Relaxed structures from a DFT study of these cases:
- the open step along [1-100] on the (0001) surface of Co (P63/mmc); unreconstructed, one layer high, from the vicinal (1 1 -2 10) surface with terraces 6.1 Å wide
- the (1 1 -2 10) surface of Co (P63/mmc); unreconstructed, vicinal to (0001)

They can include metastable forms, forms that only their symmetry keeps from distorting, and reference structures, such as a clean host or a free molecule. Many lattices were held, and may come from another functional.

A slab (90 Co atoms, net moment 145.3 μB), relaxed in PBEsol:
90
Lattice="4.2503 0 0 0 12.8929 0 0 0 28.6" pbc="T T F"
Co 1.787 3.385 6.146
Co 2.463 9.832 6.146
Co 3.913 4.502 6.472
Co 0.337 10.948 6.472
Co 1.78 5.673 6.827
Co 2.471 12.12 6.827
Co 0.345 0.387 7.163
Co 3.905 6.833 7.163
Co 2.477 1.543 7.49
Co 1.774 7.989 7.49
Co 0.325 2.708 7.845
Co 3.925 9.154 7.845
Co 2.479 3.899 8.284
Co 1.771 10.346 8.284
Co 0.359 5.068 8.646
Co 3.891 11.515 8.646
Co 2.493 6.242 9.017
Co 1.757 12.689 9.017
Co 3.885 0.952 9.391
Co 0.365 7.398 9.391
Co 1.769 2.119 9.757
Co 2.481 8.566 9.757
Co 3.907 3.279 10.156
Co 0.343 9.726 10.156
Co 1.778 4.445 10.552
Co 2.472 10.891 10.552
Co 3.899 5.613 10.917
Co 0.352 12.059 10.917
Co 2.481 0.332 11.287
Co 1.77 6.779 11.287
Co 0.357 1.502 11.656
Co 3.893 7.948 11.656
Co 2.482 2.669 12.03
Co 1.768 9.115 12.03
Co 0.357 3.838 12.418
Co 3.893 10.284 12.418
Co 2.483 5.008 12.797
Co 1.767 11.455 12.797
Co 0.356 6.173 13.171
Co 3.894 12.619 13.171
Co 1.771 0.894 13.54
Co 2.479 7.34 13.54
Co 3.9 2.059 13.918
Co 0.35 8.506 13.918
Co 1.779 3.223 14.3
Co 2.472 9.67 14.3
Co 3.9 4.387 14.682
Co 0.35 10.833 14.682
Co 1.771 5.553 15.06
Co 2.479 11.999 15.06
Co 0.356 0.273 15.429
Co 3.894 6.72 15.429
Co 2.483 1.438 15.803
Co 1.767 7.885 15.803
Co 0.357 2.609 16.182
Co 3.893 9.055 16.182
Co 2.482 3.778 16.57
Co 1.768 10.224 16.57
Co 0.357 4.945 16.944
Co 3.893 11.391 16.944
Co 2.481 6.114 17.313
Co 1.77 12.56 17.313
Co 3.899 0.834 17.683
Co 0.352 7.28 17.683
Co 1.778 2.002 18.048
Co 2.472 8.448 18.048
Co 3.907 3.167 18.444
Co 0.343 9.614 18.444
Co 1.769 4.327 18.843
Co 2.481 10.774 18.843
Co 3.885 5.495 19.209
Co 0.365 11.941 19.209
Co 2.493 0.204 19.583
Co 1.757 6.651 19.583
Co 0.359 1.378 19.954
Co 3.891 7.825 19.954
Co 2.479 2.547 20.316
Co 1.771 8.994 20.316
Co 0.325 3.739 20.755
Co 3.925 10.185 20.755
Co 2.477 4.904 21.11
Co 1.774 11.35 21.11
Co 0.345 6.06 21.437
Co 3.905 12.506 21.437
Co 1.78 0.773 21.773
Co 2.471 7.22 21.773
Co 3.913 1.945 22.128
Co 0.337 8.391 22.128
Co 1.787 3.061 22.454
Co 2.463 9.508 22.454

A slab (66 Co atoms, net moment 107.5 μB), relaxed in PBEsol:
66
Lattice="4.2503 0 0 0 12.8929 0 0 0 24.1" pbc="T T F"
Co 2.466 3.93 6.152
Co 1.785 10.377 6.152
Co 0.34 5.038 6.479
Co 3.911 11.484 6.479
Co 2.475 6.221 6.833
Co 1.775 12.668 6.833
Co 3.901 0.928 7.162
Co 0.349 7.375 7.162
Co 1.771 2.094 7.501
Co 2.48 8.541 7.501
Co 3.922 3.248 7.854
Co 0.328 9.695 7.854
Co 1.772 4.448 8.294
Co 2.478 10.894 8.294
Co 3.893 5.616 8.651
Co 0.357 12.062 8.651
Co 2.493 0.345 9.025
Co 1.758 6.792 9.025
Co 0.361 1.495 9.399
Co 3.889 7.941 9.399
Co 2.479 2.67 9.767
Co 1.771 9.117 9.767
Co 0.341 3.825 10.164
Co 3.909 10.272 10.164
Co 2.474 4.994 10.563
Co 1.777 11.441 10.563
Co 0.353 6.158 10.928
Co 3.897 12.605 10.928
Co 1.769 0.886 11.297
Co 2.482 7.332 11.297
Co 3.893 2.053 11.666
Co 0.357 8.5 11.666
Co 1.764 3.223 12.05
Co 2.486 9.67 12.05
Co 3.893 4.393 12.434
Co 0.357 10.84 12.434
Co 1.769 5.561 12.803
Co 2.482 12.007 12.803
Co 0.353 0.288 13.172
Co 3.897 6.734 13.172
Co 2.474 1.452 13.537
Co 1.777 7.899 13.537
Co 0.341 2.621 13.936
Co 3.909 9.068 13.936
Co 2.479 3.776 14.333
Co 1.771 10.223 14.333
Co 0.361 4.952 14.701
Co 3.889 11.398 14.701
Co 2.493 6.101 15.075
Co 1.758 12.548 15.075
Co 3.893 0.831 15.449
Co 0.357 7.277 15.449
Co 1.772 1.999 15.806
Co 2.478 8.445 15.806
Co 3.922 3.198 16.246
Co 0.328 9.644 16.246
Co 1.771 4.352 16.599
Co 2.48 10.799 16.599
Co 3.901 5.518 16.938
Co 0.349 11.965 16.938
Co 2.475 0.225 17.267
Co 1.775 6.672 17.267
Co 0.34 1.409 17.621
Co 3.911 7.855 17.621
Co 2.466 2.516 17.948
Co 1.785 8.963 17.948
